Relaxed structures: R-3m RbLuO2(10-14) on P21/c La2SiO5(100)

2 cells of RbLuO2(10-14) on 1 of La2SiO5(100), with [1-210] along [001]; the film is strained by +4.1% and −0.3% in the plane and −0.5% along its normal. The learned potential PET-MAD placed the film on the substrate, for up to three pairs of terminations. DFT then relaxed up to 6 Å on each side of the interface, with the rest of the substrate held and the rest of the film rigid, and the same atoms of each slab alone.

The interface (24 La, 16 Lu, 92 O, 16 Rb and 12 Si atoms), relaxed in r2SCAN+rVV10:
160
Lattice="7.0117 0 0 0 7.5015 0 0 0 60.48" pbc="T T F"
O 5.381 4.184 7.838
O 1.875 7.061 7.835
O 6.694 1.685 7.888
O 3.188 2.057 7.878
La 3.077 4.416 7.856
La 6.583 6.833 7.855
Si 2.995 0.573 8.468
Si 6.502 3.172 8.472
O 0.812 4.177 8.504
O 4.316 7.069 8.504
O 2.751 0.82 10.11
O 6.256 2.931 10.115
O 3.131 4.634 10.107
O 6.638 6.611 10.107
La 0.793 4.695 10.991
La 4.298 6.557 10.989
La 0.518 1.007 11.234
La 4.025 2.742 11.237
O 5.261 0.927 12.119
O 1.755 2.817 12.121
O 5.526 4.762 12.188
O 2.02 6.491 12.188
O 0.614 0.531 13.7
O 4.12 3.22 13.7
Si 5.333 4.335 13.751
Si 1.827 6.917 13.751
O 3.093 0.281 14.329
O 6.598 3.47 14.329
La 5.428 1.155 14.547
La 1.922 2.596 14.547
O 1.589 5.646 14.706
O 5.095 5.607 14.706
O 0.286 1.856 16.337
O 3.792 1.895 16.337
La 6.964 4.905 16.497
La 3.458 6.347 16.497
O 2.288 4.032 16.714
O 5.793 7.221 16.714
Si 0.047 0.585 17.292
Si 3.553 3.166 17.292
O 4.766 4.281 17.343
O 1.26 6.971 17.343
O 6.862 0.994 18.869
O 3.356 2.757 18.869
O 0.116 4.699 18.925
O 3.622 6.553 18.925
La 4.862 4.686 19.817
La 1.357 6.566 19.817
La 4.567 0.935 20.02
La 1.062 2.816 20.02
O 2.303 0.948 20.913
O 5.808 2.802 20.913
O 2.568 4.744 20.968
O 6.074 6.508 20.968
O 4.664 0.531 22.494
O 1.158 3.22 22.494
Si 2.371 4.335 22.545
Si 5.877 6.917 22.545
O 0.131 0.281 23.123
O 3.637 3.47 23.123
La 2.466 1.155 23.341
La 5.972 2.596 23.341
O 2.132 5.607 23.5
O 5.638 5.646 23.5
O 0.83 1.895 25.131
O 4.335 1.856 25.131
La 4.002 4.905 25.291
La 0.496 6.347 25.291
O 6.337 4.032 25.508
O 2.831 7.221 25.508
Si 4.097 0.585 26.086
Si 0.591 3.166 26.086
O 1.804 4.281 26.137
O 5.31 6.971 26.137
O 3.923 1.005 27.658
O 0.374 2.767 27.656
O 4.194 4.67 27.741
O 0.61 6.511 27.732
La 1.884 4.695 28.613
La 5.383 6.531 28.623
La 1.595 0.919 28.765
La 5.138 2.818 28.901
O 6.337 0.939 29.636
O 3.07 6.591 29.631
O 2.809 2.795 29.678
O 6.74 4.493 29.966
O 1.608 0.454 31.284
Si 2.896 6.9 31.253
O 5.165 3.253 31.601
Si 6.451 4.322 31.602
O 4.104 0.394 31.724
La 6.347 0.843 32.039
La 2.837 2.775 31.993
O 2.735 5.501 32.013
O 6.248 5.806 32.19
O 0.556 3.387 32.426
O 2.63 1.627 34.173
Rb 1.071 6.195 34.172
Rb 4.413 6.238 34.204
O 6.161 1.369 34.39
Lu 0.834 2.816 34.785
Lu 4.428 2.735 34.958
O 2.7 4.138 35.078
O 6.094 4.117 35.113
O 0.888 2.742 36.931
Rb 2.626 0.311 37.037
O 4.388 2.678 37.008
Rb 6.168 0.3 37.075
Lu 2.629 4.198 37.257
Lu 6.164 4.209 37.274
O 0.893 5.585 37.514
O 4.393 5.576 37.522
O 2.641 4.178 39.453
O 6.147 4.178 39.453
Rb 0.888 1.907 39.723
Rb 4.394 1.907 39.723
Lu 0.888 5.653 39.717
Lu 4.394 5.653 39.717
O 2.64 7.133 39.987
O 6.146 7.133 39.987
O 0.888 5.679 41.939
O 4.394 5.679 41.939
Rb 2.641 3.408 42.208
Rb 6.147 3.408 42.208
Lu 2.641 7.154 42.202
Lu 6.147 7.154 42.202
O 0.888 1.132 42.472
O 4.393 1.132 42.472
O 2.641 7.18 44.424
O 6.147 7.18 44.424
Lu 0.888 1.153 44.687
Lu 4.394 1.153 44.687
Rb 0.888 4.909 44.693
Rb 4.394 4.909 44.693
O 2.64 2.633 44.957
O 6.146 2.633 44.957
O 0.888 1.179 46.909
O 4.394 1.179 46.909
Lu 2.641 2.654 47.172
Lu 6.147 2.654 47.172
Rb 2.641 6.409 47.178
Rb 6.147 6.409 47.178
O 0.888 4.134 47.442
O 4.393 4.134 47.442
O 2.641 2.697 49.412
O 6.147 2.697 49.412
Rb 0.89 0.474 49.707
Rb 4.396 0.474 49.707
Lu 0.886 4.11 49.692
Lu 4.392 4.11 49.692
O 2.639 5.593 49.901
O 6.145 5.593 49.901
O 0.888 4.212 51.901
O 4.394 4.212 51.901
Lu 2.638 5.754 52.007
Lu 6.144 5.754 52.007
O 0.886 7.063 52.289
O 4.392 7.063 52.289
Rb 2.643 1.97 52.596
Rb 6.149 1.97 52.596

The strained slab of R-3m RbLuO2(10-14) alone (16 Lu, 32 O and 16 Rb atoms), relaxed in r2SCAN+rVV10:
64
Lattice="7.0117 0 0 0 7.5015 0 0 0 32" pbc="T T F"
Rb 0.887 6.358 6.949
Rb 4.393 6.358 6.949
O 2.64 1.303 7.21
O 6.146 1.303 7.21
Lu 0.887 2.607 7.49
Lu 4.393 2.607 7.49
O 2.64 4.106 7.583
O 6.146 4.106 7.583
O 0.887 2.756 9.565
O 4.393 2.756 9.565
Rb 2.64 0.363 9.777
Rb 6.146 0.363 9.777
Lu 2.64 4.223 9.787
Lu 6.146 4.223 9.787
O 0.887 5.613 10.053
O 4.393 5.613 10.053
O 2.64 4.196 12.004
O 6.146 4.196 12.004
Rb 0.887 1.924 12.274
Rb 4.393 1.924 12.274
Lu 0.887 5.67 12.268
Lu 4.393 5.67 12.268
O 2.639 7.15 12.538
O 6.145 7.15 12.538
O 0.887 5.696 14.489
O 4.393 5.696 14.489
Rb 2.64 3.425 14.759
Rb 6.146 3.425 14.759
Lu 2.64 7.171 14.753
Lu 6.146 7.171 14.753
O 0.886 1.149 15.023
O 4.392 1.149 15.023
O 2.64 7.197 16.974
O 6.146 7.197 16.974
Lu 0.887 1.17 17.238
Lu 4.393 1.17 17.238
Rb 0.887 4.926 17.244
Rb 4.393 4.926 17.244
O 2.639 2.65 17.508
O 6.145 2.65 17.508
O 0.887 1.197 19.459
O 4.393 1.197 19.459
Lu 2.64 2.671 19.723
Lu 6.146 2.671 19.723
Rb 2.64 6.426 19.729
Rb 6.146 6.426 19.729
O 0.886 4.151 19.993
O 4.392 4.151 19.993
O 2.64 2.715 21.963
O 6.146 2.715 21.963
Lu 0.885 4.127 22.243
Lu 4.391 4.127 22.243
Rb 0.889 0.491 22.257
Rb 4.394 0.491 22.257
O 2.638 5.611 22.451
O 6.144 5.611 22.451
O 0.887 4.229 24.451
O 4.392 4.229 24.451
Lu 2.637 5.772 24.557
Lu 6.143 5.772 24.557
O 0.885 7.08 24.84
O 4.391 7.08 24.84
Rb 2.642 1.987 25.147
Rb 6.148 1.987 25.147
